Relaxed structures: Pm-3m AuZn(100) on F-43m CdS(110)

12 cells of AuZn(100) on 5 of CdS(110), with [01-3] along [1-11]; the film is strained by +4.4% and −1.6% in the plane and −2.1% along its normal. The learned potential PET-MAD placed the film on the substrate, for up to three pairs of terminations. DFT then relaxed up to 6 Å on each side of the interface, with the rest of the substrate held and the rest of the film rigid, and the same atoms of each slab alone.

The strained slab of Pm-3m AuZn(100) alone (48 Au and 48 Zn atoms), relaxed in r2SCAN+rVV10:
96
Lattice="-8.2902 5.862 0 -4.1451 -11.7241 0 0 0 25.6" pbc="T T F"
Zn -5.626 -1.604 7.054
Zn -5.089 -4.106 7.447
Zn -3.347 -2.315 7.521
Zn -7.617 -3.104 7.636
Au -7.795 -0.536 7.815
Zn -10.291 -0.476 7.913
Zn -6.249 1.425 8.042
Zn -3.35 -8.874 8.12
Au -4.465 -6.567 8.053
Au -9.636 -4.69 8.095
Zn -6.433 -8.121 8.196
Zn -9.074 -7.155 8.202
Zn -11.784 -5.901 8.176
Zn -3.09 0.177 8.23
Zn -8.826 1.786 8.299
Au -7.026 -5.596 8.502
Au -1.301 -1.582 8.752
Au -5.263 -10.178 9.336
Au -3.004 -4.303 9.282
Au -4.193 2.332 9.343
Au -6.997 3.513 9.415
Au -9.401 -2.325 9.515
Au -5.253 -0.518 9.514
Au -5.963 -3.275 9.839
Zn -5.163 -5.674 10.567
Zn -8.323 -4.55 10.665
Zn -11.434 -3.416 10.84
Zn -3.766 -2.247 10.811
Zn -7.391 -1.247 10.842
Zn -6.246 -8.241 10.926
Zn -9.196 -7.213 10.927
Zn -10.336 -0.348 10.913
Zn -9.319 2.494 10.894
Zn -8.283 5.462 10.884
Zn -3.106 0.458 10.997
Zn -6.299 1.461 10.983
Au -5.148 -10.181 12.44
Au -4.116 -7.276 12.363
Au -7.186 -6.243 12.366
Au -10.344 -5.311 12.366
Au -3.267 -4.37 12.367
Au -9.306 -2.444 12.422
Au -4.141 2.493 12.432
Au -7.243 3.506 12.431
Au -6.243 -3.379 12.548
Au -1.973 -1.427 12.468
Au -5.221 -0.477 12.49
Au -8.328 0.588 12.46
Zn -6.21 -8.251 13.968
Zn -9.319 -7.274 13.968
Zn -5.173 -5.32 13.968
Zn -8.282 -4.343 13.968
Zn -11.391 -3.366 13.968
Zn -4.137 -2.389 13.968
Zn -7.246 -1.412 13.968
Zn -10.355 -0.435 13.968
Zn -3.101 0.542 13.968
Zn -6.21 1.519 13.968
Zn -9.318 2.496 13.968
Zn -8.282 5.427 13.968
Au -5.169 -10.203 15.472
Au -4.133 -7.272 15.472
Au -7.242 -6.295 15.472
Au -10.351 -5.318 15.472
Au -3.097 -4.341 15.472
Au -6.206 -3.364 15.472
Au -9.314 -2.387 15.472
Au -2.061 -1.41 15.472
Au -5.169 -0.433 15.472
Au -8.278 0.544 15.472
Au -4.133 2.498 15.472
Au -7.242 3.475 15.472
Zn -6.21 -8.253 17.113
Zn -9.319 -7.276 17.113
Zn -5.174 -5.322 17.113
Zn -8.283 -4.345 17.113
Zn -11.392 -3.368 17.113
Zn -4.138 -2.391 17.113
Zn -7.247 -1.414 17.113
Zn -10.356 -0.437 17.113
Zn -3.102 0.54 17.113
Zn -6.21 1.517 17.113
Zn -9.319 2.494 17.113
Zn -8.283 5.425 17.113
Au -5.177 -10.21 18.481
Au -4.14 -7.279 18.481
Au -7.249 -6.302 18.481
Au -10.358 -5.325 18.481
Au -3.104 -4.348 18.481
Au -6.213 -3.371 18.481
Au -9.322 -2.394 18.481
Au -2.068 -1.417 18.481
Au -5.177 -0.44 18.481
Au -8.285 0.537 18.481
Au -4.14 2.491 18.481
Au -7.249 3.468 18.481

The interface (48 Au, 55 Cd, 55 S and 48 Zn atoms), relaxed in r2SCAN+rVV10:
206
Lattice="-8.2902 5.862 0 -4.1451 -11.7241 0 0 0 48" pbc="T T F"
S -6.21 -10.134 7.253
S -10.355 -4.272 7.253
S -6.21 -4.272 7.253
S -2.065 -4.272 7.253
S -6.21 1.59 7.253
Cd -4.138 -11.281 7.902
Cd -8.283 -5.42 7.902
Cd -4.138 -5.42 7.902
Cd -8.283 0.443 7.902
Cd -4.138 0.443 7.902
Cd -6.213 -8.759 9.35
Cd -10.358 -2.898 9.35
Cd -6.213 -2.898 9.35
Cd -2.067 -2.898 9.35
Cd -6.213 2.964 9.35
S -8.285 -7.306 9.519
S -4.14 -7.306 9.519
S -8.285 -1.444 9.519
S -4.14 -1.444 9.519
S -8.285 4.418 9.519
S -6.214 -10.213 11.491
S -10.359 -4.351 11.491
S -6.214 -4.351 11.491
S -2.069 -4.351 11.491
S -6.214 1.511 11.491
Cd -4.142 -11.676 11.585
Cd -8.287 -5.814 11.585
Cd -4.142 -5.814 11.585
Cd -8.287 0.048 11.585
Cd -4.142 0.048 11.585
Cd -6.218 -8.793 13.595
S -8.29 -7.328 13.595
S -4.145 -7.328 13.595
Cd -10.363 -2.931 13.595
Cd -6.218 -2.931 13.595
Cd -2.072 -2.931 13.595
S -8.29 -1.466 13.595
S -4.145 -1.466 13.595
Cd -6.218 2.931 13.595
S -8.29 4.396 13.595
Cd -8.29 -5.862 15.668
Cd -4.145 -5.862 15.668
S -10.363 -4.396 15.668
S -6.218 -4.397 15.668
S -2.072 -4.396 15.668
Cd -8.29 0 15.668
Cd -4.145 0 15.668
Cd 0 0 15.668
S -6.218 1.466 15.668
S -2.072 1.465 15.668
Cd -6.218 -8.793 17.74
S -8.29 -7.328 17.74
S -4.145 -7.328 17.74
Cd -10.363 -2.931 17.74
Cd -6.218 -2.931 17.74
Cd -2.072 -2.931 17.74
S -8.29 -1.466 17.74
S -4.145 -1.466 17.74
Cd -6.218 2.931 17.74
S -8.29 4.396 17.74
Cd -8.29 -5.862 19.813
Cd -4.145 -5.862 19.813
S -10.363 -4.396 19.813
S -6.218 -4.397 19.813
S -2.072 -4.396 19.813
Cd -8.29 0 19.813
Cd -4.145 0 19.813
Cd 0 0 19.813
S -6.218 1.466 19.813
S -2.072 1.465 19.813
Cd -6.218 -8.793 21.885
S -8.29 -7.328 21.885
S -4.145 -7.328 21.885
Cd -10.363 -2.931 21.885
Cd -6.218 -2.931 21.885
Cd -2.072 -2.931 21.885
S -8.29 -1.466 21.885
S -4.145 -1.466 21.885
Cd -6.218 2.931 21.885
S -8.29 4.396 21.885
Cd -8.335 -5.818 23.932
Cd -4.166 -5.834 23.919
S -2.086 -4.407 23.919
Cd -8.296 0.022 23.938
S -2.051 1.417 23.908
S -10.394 -4.356 23.977
S -6.243 -4.38 23.957
Cd -4.153 -0.001 23.959
S -6.217 1.461 23.951
Cd -8.256 5.828 23.978
Cd -6.185 -8.756 25.878
S -8.297 -7.38 25.942
Cd -6.313 -2.804 25.945
S -4.173 -7.24 26.031
Cd -2.049 -2.975 25.992
S -4.118 -1.508 26.007
S -8.398 -1.401 26.03
S -8.279 4.336 26.03
Cd -10.423 -2.899 26.084
Cd -6.208 2.879 26.075
Cd -4.286 -5.568 27.894
S -10.417 -4.601 27.932
S -6.187 1.155 27.921
S -6.134 -10.09 28.001
S -6.446 -4.201 28.048
Cd -8.33 -6.099 28.077
S -2.066 -4.327 28.11
Cd -3.924 -0.126 28.093
Cd -0.147 -0.104 28.126
Cd -8.332 -0.256 28.306
Au -7.044 -2.525 29.902
Au -5.595 -8.654 29.955
Au -3.225 -3.377 30.198
Au -8.408 -7.997 30.311
Au -5.378 1.044 30.28
Au -10.574 -4.241 30.359
Au -9.734 -1.403 30.438
Au -2.406 -0.658 30.382
Au -8.338 1.761 30.461
Au -7.803 4.607 30.549
Au -4.174 -6.179 30.564
Au -7.67 -5.319 30.617
Zn -4.821 -1.467 31.022
Zn -4.682 -10.758 31.362
Zn -7.425 -0.473 31.443
Zn -5.461 -4.137 31.515
Zn -3.215 1.62 31.612
Zn -3.505 -8.3 31.782
Zn -9.752 -6.315 31.805
Zn -6.282 -7.136 31.88
Zn -2.135 -5.141 31.863
Zn -6.332 2.814 31.86
Zn -8.633 -3.293 31.959
Zn -1.335 -2.434 31.995
Au -5.358 0.497 33.067
Au -3.554 -3.158 33.174
Au -6.419 -2.271 33.213
Au -10.795 -4.369 33.259
Au -2.303 -0.323 33.311
Au -5.489 -9.207 33.384
Au -8.366 -8.126 33.382
Au -7.307 -5.182 33.413
Au -9.512 -1.274 33.428
Au -8.283 1.478 33.356
Au -4.254 -6.139 33.472
Au -7.553 4.497 33.506
Zn -3.315 -8.203 34.833
Zn -9.508 -6.145 34.817
Zn -2.23 -5.09 34.828
Zn -8.537 -3.297 34.843
Zn -1.348 -2.368 34.82
Zn -4.364 -1.266 34.828
Zn -6.31 2.528 34.815
Zn -4.401 -11.103 34.919
Zn -6.378 -7.177 34.912
Zn -5.355 -4.17 34.897
Zn -7.39 -0.4 34.897
Zn -3.42 1.54 34.852
Au -5.385 -9.132 36.402
Au -8.494 -8.155 36.402
Au -4.349 -6.201 36.402
Au -7.458 -5.224 36.402
Au -10.567 -4.247 36.402
Au -3.313 -3.27 36.402
Au -6.422 -2.293 36.402
Au -9.53 -1.316 36.402
Au -2.277 -0.339 36.402
Au -5.385 0.638 36.402
Au -8.494 1.615 36.402
Au -7.458 4.546 36.402
Zn -4.346 -11.084 37.885
Zn -3.31 -8.153 37.885
Zn -6.419 -7.176 37.885
Zn -9.528 -6.199 37.885
Zn -2.274 -5.222 37.885
Zn -5.382 -4.245 37.885
Zn -8.491 -3.268 37.885
Zn -1.237 -2.291 37.885
Zn -4.346 -1.314 37.885
Zn -7.455 -0.337 37.885
Zn -3.31 1.617 37.885
Zn -6.419 2.594 37.885
Au -5.386 -9.132 39.485
Au -8.495 -8.155 39.485
Au -4.35 -6.201 39.485
Au -7.458 -5.224 39.485
Au -10.567 -4.247 39.485
Au -3.313 -3.27 39.485
Au -6.422 -2.293 39.485
Au -9.531 -1.316 39.485
Au -2.277 -0.339 39.485
Au -5.386 0.638 39.485
Au -8.495 1.615 39.485
Au -7.458 4.546 39.485
Zn -4.351 -11.085 40.789
Zn -3.314 -8.154 40.789
Zn -6.423 -7.177 40.789
Zn -9.532 -6.2 40.789
Zn -2.278 -5.223 40.789
Zn -5.387 -4.246 40.789
Zn -8.496 -3.269 40.789
Zn -1.242 -2.292 40.789
Zn -4.351 -1.315 40.789
Zn -7.459 -0.338 40.789
Zn -3.314 1.616 40.789
Zn -6.423 2.593 40.789

The strained slab of Pm-3m AuZn(100) alone (48 Au and 48 Zn atoms), relaxed in r2SCAN+rVV10:
96
Lattice="-8.2902 5.862 0 -4.1451 -11.7241 0 0 0 24" pbc="T T F"
Au -6.999 -2.61 6.746
Au -7.795 1.907 6.683
Au -4.784 -8.836 6.812
Au -8.61 -7.962 6.817
Au -7.901 -5.244 6.8
Au -9.612 -1.619 6.804
Au -7.192 4.635 6.807
Au -10.637 -4.348 6.908
Au -5.159 0.957 6.928
Au -3.867 -6.144 6.976
Au -3.377 -3.331 6.988
Au -2.757 -0.532 7.014
Zn -9.907 0.792 7.7
Zn -2.877 1.937 7.739
Zn -4.632 -11.214 7.903
Zn -6.314 -7.031 7.863
Zn -5.561 -4.391 7.948
Zn -1.119 -2.301 7.923
Zn -4.957 -1.481 7.882
Zn -7.415 -0.328 7.916
Zn -3.135 -8.066 8.606
Zn -9.573 -6.218 8.56
Zn -8.72 -3.38 8.552
Zn -6.241 2.729 8.553
Au -8.176 -8.175 9.808
Au -3.35 -3.247 9.844
Au -9.322 -1.071 9.831
Au -2.291 -0.366 9.846
Au -5.407 0.513 9.829
Au -8.531 1.702 9.84
Au -5.416 -9.175 9.855
Au -4.49 -6.106 9.861
Au -7.321 -5.236 9.885
Au -6.503 -2.297 9.874
Au -7.702 4.545 9.864
Au -10.839 -4.376 9.961
Zn -3.288 -8.067 11.328
Zn -9.521 -6.259 11.333
Zn -2.348 -5.221 11.324
Zn -8.592 -3.282 11.339
Zn -4.357 -1.329 11.349
Zn -3.366 1.555 11.349
Zn -6.361 2.621 11.309
Zn -5.376 -4.176 11.41
Zn -1.33 -2.319 11.408
Zn -7.421 -0.271 11.425
Zn -4.466 -11.106 11.46
Zn -6.396 -7.184 11.452
Au -5.409 -9.126 12.912
Au -8.518 -8.149 12.912
Au -4.373 -6.195 12.912
Au -7.482 -5.218 12.912
Au -10.591 -4.241 12.912
Au -3.337 -3.264 12.912
Au -6.446 -2.287 12.912
Au -9.554 -1.31 12.912
Au -2.3 -0.333 12.912
Au -5.409 0.644 12.912
Au -8.518 1.621 12.912
Au -7.482 4.552 12.912
Zn -4.37 -11.078 14.396
Zn -3.334 -8.147 14.396
Zn -6.443 -7.17 14.396
Zn -9.552 -6.193 14.396
Zn -2.298 -5.216 14.396
Zn -5.406 -4.239 14.396
Zn -8.515 -3.262 14.396
Zn -1.261 -2.285 14.396
Zn -4.37 -1.308 14.396
Zn -7.479 -0.331 14.396
Zn -3.334 1.623 14.396
Zn -6.443 2.6 14.396
Au -5.41 -9.126 15.995
Au -8.519 -8.149 15.995
Au -4.373 -6.195 15.995
Au -7.482 -5.218 15.995
Au -10.591 -4.241 15.995
Au -3.337 -3.264 15.995
Au -6.446 -2.287 15.995
Au -9.555 -1.31 15.995
Au -2.301 -0.333 15.995
Au -5.41 0.644 15.995
Au -8.519 1.621 15.995
Au -7.482 4.552 15.995
Zn -4.375 -11.079 17.299
Zn -3.338 -8.148 17.299
Zn -6.447 -7.171 17.299
Zn -9.556 -6.194 17.299
Zn -2.302 -5.217 17.299
Zn -5.411 -4.24 17.299
Zn -8.52 -3.263 17.299
Zn -1.266 -2.286 17.299
Zn -4.375 -1.309 17.299
Zn -7.483 -0.332 17.299
Zn -3.338 1.622 17.299
Zn -6.447 2.599 17.299
